Relaxed surfaces of SbBa3I3 (Pm-3m)

Miller indices refer to the conventional cell with roughly a = 7.0 Å. A slab's termination, or an adsorbate's site, needn't be the most stable one. Unless it was free, the lattice is the bulk crystal's, which may come from another functional.

A (100) slab (6 Ba, 6 I and 2 Sb atoms), relaxed in r2SCAN with the first 7 atoms held:
14
Lattice="7.0337 0 0 0 7.0337 0 0 0 26.3506" pbc="T T F"
Ba 0 0 11.417
I 3.517 0 11.417
I 0 3.517 11.417
Sb 0 0 14.934
Ba 3.517 0 14.934
Ba 0 3.517 14.934
I 3.517 3.517 14.934
I 3.517 3.517 7.293
Ba 3.517 0 7.933
Ba 0 3.517 7.933
Sb 0 0 7.986
Ba 0 0 18.278
I 3.517 0 18.427
I 0 3.517 18.427

A (100) slab (12 Ba, 12 I and 4 Sb atoms), relaxed in r2SCAN with the first 6 atoms held:
28
Lattice="7.0337 0 0 0 14.0675 0 0 0 29.8675" pbc="T T F"
Ba 0 0 14.934
I 3.517 0 14.934
I 0 3.517 14.934
Ba 0 7.034 14.934
I 3.517 7.034 14.934
I 0 10.551 14.934
I 3.517 0.25 7.829
I 0 10.515 7.888
Ba 0 13.767 8.041
I 3.517 3.565 11.044
Sb 0 0.049 11.345
Ba 0 10.435 11.308
Ba 3.517 0.023 11.368
Ba 3.517 7.066 11.432
Ba 0 3.602 11.515
Sb 0 6.988 11.54
I 3.517 10.572 11.487
Sb 0 14.021 18.328
Ba 3.517 0.032 18.435
I 3.517 3.538 18.38
Ba 0 10.636 18.353
Sb 0 7.083 18.523
Ba 3.517 7.056 18.499
Ba 0 3.401 18.56
I 3.517 10.599 18.824
Ba 0 6.734 21.826
I 0 3.482 21.98
I 3.517 7.284 22.039

A (210) slab (12 Ba, 12 I and 4 Sb atoms), relaxed in r2SCAN with the first 14 atoms held:
28
Lattice="7.0337 0 0 0 15.7279 0 0 0 29.9551" pbc="T T F"
Sb 0 3.146 12.618
Ba 3.517 3.146 12.618
Ba 0 11.01 12.618
I 3.517 11.01 12.618
Ba 0 0 14.191
I 3.517 0 14.191
I 0 7.864 14.191
Ba 0 4.718 15.764
I 3.517 4.718 15.764
Sb 0 12.582 15.764
Ba 3.517 12.582 15.764
I 0 1.573 17.337
Ba 0 9.437 17.337
I 3.517 9.437 17.337
I 3.517 12.137 7.438
Ba 0 12.244 8.147
Sb 0 9.333 9.582
Ba 3.517 9.332 9.565
I 3.517 5.934 10.418
I 0 14.076 10.958
Ba 0 6.186 11.117
Ba 0 14.137 18.717
Ba 3.517 6.289 18.876
Sb 0 6.388 18.872
I 3.517 14.119 18.913
I 0 11.076 20.49
Ba 0 7.914 21.713
I 3.517 7.441 22.221

A (110) slab (9 Ba, 9 I and 3 Sb atoms), relaxed in r2SCAN:
21
Lattice="7.0337 0 0 0 9.9472 0 0 0 30.7208" pbc="T T F"
I 3.517 2.857 7.547
Ba 0 2.565 8.198
I 0 9.939 10.335
Ba 3.517 4.891 10.443
Sb 0 4.836 10.477
I 3.517 7.531 12.71
Ba 0 7.421 12.794
Ba 0 2.39 12.927
I 3.517 2.449 12.92
I 0 4.963 15.36
Sb 0 9.815 15.36
Ba 3.517 9.854 15.36
Ba 0 2.39 17.793
I 3.517 2.449 17.8
Ba 0 7.421 17.927
I 3.517 7.531 18.01
Sb 0 4.836 20.244
Ba 3.517 4.891 20.278
I 0 9.939 20.386
Ba 0 2.565 22.523
I 3.517 2.857 23.173

A (310) slab (15 Ba, 15 I and 5 Sb atoms), relaxed in r2SCAN with the first 17 atoms held:
35
Lattice="7.0337 0 0 0 22.2426 0 0 0 29.1456" pbc="T T F"
Sb 0 8.897 12.349
Ba 3.517 8.897 12.349
I 0 20.018 12.349
Ba 0 5.561 13.461
I 3.517 5.561 13.461
Ba 0 16.682 13.461
I 3.517 16.682 13.461
Sb 0 2.224 14.573
Ba 3.517 2.224 14.573
I 0 13.346 14.573
Ba 0 10.009 15.685
I 3.517 10.009 15.685
Ba 0 21.13 15.685
I 3.517 21.13 15.685
I 0 6.673 16.797
Sb 0 17.794 16.797
Ba 3.517 17.794 16.797
Ba 3.517 22.03 7.99
Sb 0 21.978 8.115
I 3.517 18.531 8.401
Ba 0 18.754 9.031
Ba 3.517 15.488 10.189
Sb 0 15.49 10.268
I 3.517 11.963 10.562
I 3.517 1.565 11.041
Ba 0 0.973 11.183
Ba 0 12.203 11.25
I 3.517 14.391 17.7
Ba 0 3.303 17.752
I 3.517 3.401 17.844
Ba 0 14.712 17.994
I 0 0.07 18.964
Ba 0 18.943 20.004
I 3.517 19.112 20.018
I 0 15.771 21.146
